Relaxed structures: Fm-3m Au(111) on P2/c ScTaO4(110)

10 cells of Au(111) on 2 of ScTaO4(110), with [1-21] along [001]; the film is strained by +2.8% and +0.9% in the plane and −2.5% along its normal. The learned potential PET-MAD placed the film on the substrate, for up to three pairs of terminations. DFT then relaxed up to 6 Å on each side of the interface, with the rest of the substrate held and the rest of the film rigid, and the same atoms of each slab alone.

The interface (Au50O80Sc20Ta20), relaxed in r2SCAN+rVV10:
170
Lattice="5.1084 0 0 -0.2442 14.8684 0 0 0 43.2" pbc="T T F"
O 1.364 0.898 6.697
O 1.242 8.332 6.697
O 1.822 4.347 6.76
O 1.7 11.781 6.76
Sc 1.596 6.354 7.33
Sc 1.474 13.788 7.33
Ta 1.345 2.64 7.44
Ta 1.222 10.075 7.44
O 4.725 3.022 7.853
O 4.603 10.456 7.853
O 3.352 6.916 7.951
O 3.229 14.351 7.951
O 2.232 2.359 9.075
O 0.611 6.033 9.088
O 2.11 9.793 9.075
O 0.489 13.467 9.088
Sc 4.025 3.192 9.724
Ta 4.027 6.923 9.676
Sc 3.903 10.627 9.724
Ta 3.905 14.357 9.676
O 4.88 1.213 9.924
O 4.758 8.648 9.924
O 3.115 5.03 9.959
O 2.993 12.464 9.959
O 2.382 7.325 10.729
O 2.26 14.759 10.729
O 0.668 3.717 10.776
O 0.546 11.152 10.776
Sc 1.496 1.682 10.989
Ta 1.472 5.409 10.991
Sc 1.373 9.116 10.989
Ta 1.349 12.844 10.991
O 4.951 6.382 11.521
O 4.829 13.817 11.521
O 3.219 2.675 11.644
O 3.097 10.109 11.644
O 2.223 5.328 12.718
O 2.101 12.762 12.718
O 0.537 1.627 12.818
O 0.415 9.061 12.818
Ta 4.014 2.616 13.354
Sc 3.953 6.332 13.355
Ta 3.892 10.05 13.354
Sc 3.831 13.766 13.355
O 3.092 0.713 13.592
O 4.777 4.335 13.559
O 2.97 8.148 13.592
O 4.655 11.769 13.559
O 2.383 2.98 14.417
O 2.261 10.414 14.417
O 0.575 6.793 14.45
O 0.453 14.227 14.45
Ta 1.46 1.078 14.655
Sc 1.399 4.796 14.654
Ta 1.338 8.512 14.655
Sc 1.277 12.23 14.654
O 4.937 2.066 15.191
O 4.815 9.5 15.191
O 3.13 5.8 15.291
O 3.007 13.234 15.291
O 2.223 0.995 16.384
O 2.101 8.429 16.384
O 0.415 4.729 16.484
O 0.293 12.163 16.484
Sc 3.953 1.999 17.02
Ta 3.892 5.717 17.02
Sc 3.831 9.433 17.02
Ta 3.77 13.151 17.02
O 4.777 0.002 17.224
O 4.655 7.436 17.224
O 2.97 3.815 17.257
O 2.847 11.249 17.257
O 0.575 2.46 18.116
O 2.261 6.082 18.083
O 0.453 9.895 18.116
O 2.139 13.516 18.083
Sc 1.399 0.463 18.32
Ta 1.338 4.179 18.321
Sc 1.277 7.897 18.32
Ta 1.216 11.614 18.321
O 4.815 5.168 18.856
O 4.693 12.602 18.856
O 3.129 1.467 18.956
O 3.007 8.901 18.956
O 2.124 4.111 20.036
O 2.012 11.551 20.03
O 0.277 7.839 20.148
O 0.393 0.402 20.151
Ta 3.876 1.373 20.689
Sc 3.851 5.11 20.686
Ta 3.758 8.812 20.686
Sc 3.737 12.557 20.676
O 4.668 3.073 20.906
O 2.84 6.897 20.939
O 4.557 10.511 20.884
O 2.717 14.331 20.942
O 2.227 1.749 21.721
O 2.114 9.19 21.717
O 0.461 5.567 21.76
O 0.342 13 21.761
Sc 1.2 11.019 21.923
Sc 1.317 3.585 21.951
Ta 1.197 7.295 21.995
Ta 1.075 14.733 22.009
O 4.741 0.757 22.585
O 3.081 4.482 22.62
O 4.62 8.21 22.568
O 2.986 11.878 22.598
O 1.87 7.291 23.718
O 1.767 14.688 23.724
O 0.536 3.683 23.804
O 0.47 11.117 23.796
Ta 3.963 4.17 24.248
Ta 3.88 11.587 24.208
Sc 3.61 7.916 24.337
Sc 3.731 0.491 24.366
O 3.277 2.467 24.724
O 3.265 9.908 24.837
O 4.074 5.995 24.86
O 3.936 13.357 24.898
Au 1.894 2.314 27.094
Au 4.402 6.779 27.143
Au 4.512 0.843 27.198
Au 4.463 3.802 27.191
Au 1.87 5.202 27.163
Au 1.813 8.193 27.163
Au 4.382 9.695 27.152
Au 1.724 11.285 27.166
Au 4.306 12.687 27.16
Au 1.719 14.306 27.166
Au 2.78 0.865 29.483
Au 0.224 2.337 29.498
Au 2.734 3.809 29.48
Au 0.144 5.314 29.489
Au 2.667 6.787 29.472
Au 0.067 8.267 29.46
Au 2.583 9.772 29.461
Au -0.001 11.26 29.455
Au 2.556 12.745 29.46
Au -0.008 14.217 29.491
Au 1.058 0.867 31.767
Au 3.588 2.354 31.767
Au 1.009 3.841 31.767
Au 3.539 5.328 31.767
Au 0.96 6.814 31.767
Au 3.49 8.301 31.767
Au 0.911 9.788 31.767
Au 3.441 11.275 31.767
Au 0.863 12.762 31.767
Au 3.392 14.249 31.767
Au 4.459 0.877 34.071
Au 1.88 2.364 34.071
Au 4.41 3.851 34.071
Au 1.831 5.338 34.071
Au 4.361 6.825 34.071
Au 1.783 8.312 34.071
Au 4.312 9.799 34.071
Au 1.734 11.285 34.071
Au 4.264 12.772 34.071
Au 1.685 14.259 34.071
Au 2.752 0.882 36.428
Au 0.173 2.369 36.428
Au 2.703 3.856 36.428
Au 0.124 5.343 36.428
Au 2.654 6.83 36.428
Au 0.075 8.316 36.428
Au 2.605 9.803 36.428
Au 0.027 11.29 36.428
Au 2.556 12.777 36.428
Au -0.022 14.264 36.428

The strained slab of Fm-3m Au(111) alone (Au50), relaxed in r2SCAN+rVV10:
50
Lattice="5.1084 0 0 -0.2442 14.8684 0 0 0 22.4" pbc="T T F"
Au 4.483 0.84 6.589
Au 1.905 2.327 6.589
Au 4.435 3.813 6.589
Au 1.856 5.3 6.589
Au 4.385 6.787 6.589
Au 1.807 8.274 6.589
Au 4.337 9.76 6.589
Au 1.758 11.249 6.59
Au 4.288 12.734 6.59
Au 1.709 14.224 6.589
Au 2.762 0.86 8.908
Au 0.183 2.346 8.907
Au 2.713 3.833 8.908
Au 0.133 5.32 8.907
Au 2.664 6.806 8.908
Au 0.085 8.293 8.908
Au 2.615 9.78 8.907
Au 0.036 11.267 8.908
Au 2.565 12.755 8.908
Au -0.013 14.241 8.908
Au 1.051 0.878 11.199
Au 3.581 2.365 11.199
Au 1.002 3.852 11.199
Au 3.532 5.339 11.199
Au 0.954 6.826 11.199
Au 3.483 8.312 11.199
Au 0.905 9.799 11.199
Au 3.434 11.286 11.199
Au 0.856 12.773 11.199
Au 3.386 14.26 11.199
Au 4.452 0.889 13.504
Au 1.874 2.376 13.504
Au 4.403 3.862 13.504
Au 1.825 5.349 13.504
Au 4.355 6.836 13.504
Au 1.776 8.323 13.504
Au 4.306 9.81 13.504
Au 1.727 11.296 13.504
Au 4.257 12.783 13.504
Au 1.678 14.27 13.504
Au 2.745 0.894 15.86
Au 0.166 2.38 15.86
Au 2.696 3.867 15.86
Au 0.118 5.354 15.86
Au 2.647 6.841 15.86
Au 0.069 8.328 15.86
Au 2.599 9.815 15.86
Au 0.02 11.301 15.86
Au 2.55 12.788 15.86
Au -0.029 14.275 15.86
